Relaxed structures from a DFT study of gaseous Rh(Me-amd)(cod); name: (1,5-cyclooctadiene)(N,N'-dimethylacetamidinato)rhodium

They can include metastable forms and fragments. An ion may have rearranged or come apart. Learned potentials proposed many of the starting structures.

The neutral form of Rh(Me-amd)(cod) (12 C, 21 H, 2 N and 1 Rh atoms, singlet), relaxed in ωB97X-D3(BJ):
36
pbc="F F F"
Rh 0.302 0.029 0.136
C 1.296 1.901 -2.335
N 1.097 1.62 -0.933
C 0.393 2.44 -0.153
C -0.123 3.78 -0.606
N 0.145 1.893 1.037
C -0.804 2.471 1.961
H 1.864 1.074 -2.787
H 0.35 2.006 -2.902
H 1.886 2.822 -2.491
H -0.406 4.415 0.243
H 0.637 4.303 -1.204
H -1.009 3.64 -1.245
H -0.906 1.8 2.827
H -1.813 2.611 1.528
H -0.46 3.447 2.348
C 1.028 -2.398 1.71
C 1.262 -2.86 0.259
C 1.165 -1.701 -0.725
C -0.013 -1.352 -1.407
C -1.357 -2.034 -1.234
C -1.732 -2.233 0.246
C -1.16 -1.129 1.127
C 0.069 -1.227 1.802
H 0.681 -3.241 2.337
H 1.987 -2.068 2.139
H 0.545 -3.646 -0.022
H 2.258 -3.322 0.179
H 2.113 -1.374 -1.167
H 0.102 -0.806 -2.352
H -1.384 -2.996 -1.78
H -2.114 -1.39 -1.711
H -2.828 -2.249 0.347
H -1.386 -3.213 0.608
H -1.893 -0.422 1.534
H 0.208 -0.592 2.685

The cation of Rh(Me-amd)(cod) (12 C, 21 H, 2 N and 1 Rh atoms, charge +1, doublet), relaxed in ωB97X-D3(BJ):
36
pbc="F F F"
Rh 0.015 0.062 0.004
C 1.236 1.881 -2.385
N 0.723 1.602 -1.062
C 0.177 2.518 -0.258
C 0.265 3.997 -0.455
N -0.457 1.876 0.722
C -0.975 2.483 1.93
H 1.847 1.034 -2.727
H 0.418 2.034 -3.111
H 1.872 2.78 -2.386
H -0.177 4.546 0.384
H 1.318 4.3 -0.561
H -0.259 4.281 -1.381
H -1.572 1.741 2.476
H -1.631 3.338 1.701
H -0.162 2.828 2.592
C 1.157 -2.176 1.668
C 1.341 -2.731 0.244
C 1.045 -1.704 -0.838
C -0.164 -1.548 -1.493
C -1.445 -2.29 -1.182
C -1.682 -2.513 0.323
C -1.233 -1.338 1.178
C -0.005 -1.218 1.803
H 1.038 -3.001 2.392
H 2.069 -1.639 1.973
H 0.722 -3.623 0.082
H 2.382 -3.064 0.125
H 1.919 -1.234 -1.306
H -0.155 -1.002 -2.444
H -1.45 -3.254 -1.721
H -2.279 -1.707 -1.602
H -2.757 -2.671 0.492
H -1.188 -3.43 0.671
H -2.029 -0.67 1.53
H 0.076 -0.491 2.62

The anion of Rh(Me-amd)(cod) (12 C, 21 H, 2 N and 1 Rh atoms, charge -1, doublet), relaxed in ωB97X-D3(BJ):
36
pbc="F F F"
Rh -0.003 -0.1 0.009
C 2.475 2.389 0.372
N 1.198 1.807 0.078
C 0.184 2.542 -0.356
C 0.318 4.042 -0.553
N -0.923 1.858 -0.598
C -2.136 2.474 -1.056
H 3.167 1.593 0.693
H 2.953 2.893 -0.499
H 2.447 3.138 1.195
H -0.615 4.503 -0.904
H 0.613 4.528 0.392
H 1.111 4.259 -1.288
H -2.917 1.7 -1.136
H -2.05 2.94 -2.062
H -2.535 3.255 -0.371
C -0.174 -2.683 -1.549
C -1.379 -2.738 -0.585
C -1.583 -1.413 0.159
C -1.099 -1.177 1.488
C -0.19 -2.15 2.221
C 0.972 -2.65 1.334
C 1.358 -1.628 0.26
C 0.888 -1.694 -1.093
H 0.24 -3.706 -1.697
H -0.527 -2.352 -2.542
H -1.255 -3.562 0.139
H -2.293 -2.987 -1.154
H -2.514 -0.891 -0.109
H -1.699 -0.528 2.143
H -0.75 -3.018 2.637
H 0.231 -1.617 3.092
H 1.849 -2.87 1.97
H 0.709 -3.612 0.862
H 2.363 -1.197 0.395
H 1.565 -1.349 -1.887
